Relaxed crystal structures

Ti3In4 (P4/mbm), relaxed in r2SCAN:
{"group": "P4/mbm", "cell": {"a": 10.042, "c": 2.95}, "sites": [["Ti", "2c", 0, 0.5, 0.5], ["Ti", "4g", 0.1806, 0.6806, 0], ["In", "8j", 0.0583, 0.215, 0.5]]}

Zr3In4 (P4/mbm), relaxed in r2SCAN:
{"group": "P4/mbm", "cell": {"a": 10.202, "c": 3.2}, "sites": [["Zr", "2c", 0, 0.5, 0.5], ["Zr", "4g", 0.2006, 0.7006, 0], ["In", "8j", 0.0384, 0.2046, 0.5]]}

Pa3In4 (P4/mbm), relaxed in r2SCAN:
{"group": "P4/mbm", "cell": {"a": 10.84, "c": 3.106}, "sites": [["Pa", "2c", 0, 0.5, 0.5], ["Pa", "4g", 0.1766, 0.6766, 0], ["In", "8j", 0.0575, 0.1941, 0.5]]}

Pa2HfIn4 (P4/mbm), relaxed in r2SCAN:
{"group": "P4/mbm", "cell": {"a": 10.765, "c": 3.136}, "sites": [["Hf", "2c", 0, 0.5, 0.5], ["Pa", "4g", 0.1862, 0.6862, 0], ["In", "8j", 0.0502, 0.2011, 0.5]]}

Hf2TiIn4 (P4/mbm), relaxed in r2SCAN:
{"group": "P4/mbm", "cell": {"a": 10.24, "c": 3.06}, "sites": [["Ti", "2c", 0, 0.5, 0.5], ["Hf", "4g", 0.1792, 0.6792, 0], ["In", "8j", 0.0596, 0.2138, 0.5]]}

Zr3Tl4 (P4/mbm), relaxed in r2SCAN:
{"group": "P4/mbm", "cell": {"a": 10.376, "c": 3.215}, "sites": [["Zr", "2c", 0, 0.5, 0.5], ["Zr", "4g", 0.193, 0.693, 0], ["Tl", "8j", 0.047, 0.2091, 0.5]]}

Ti3In4 (P4/mbm), relaxed in PBEsol:
{"group": "P4/mbm", "cell": {"a": 9.828, "c": 2.943}, "sites": [["Ti", "2c", 0, 0.5, 0.5], ["Ti", "4g", 0.1764, 0.6764, 0], ["In", "8j", 0.0594, 0.2111, 0.5]]}

Ti3Ga4 (P4/mbm), relaxed in r2SCAN:
{"group": "P4/mbm", "cell": {"a": 8.984, "c": 2.898}, "sites": [["Ti", "2c", 0, 0.5, 0.5], ["Ti", "4g", 0.221, 0.721, 0], ["Ga", "8j", 0.022, 0.204, 0.5]]}
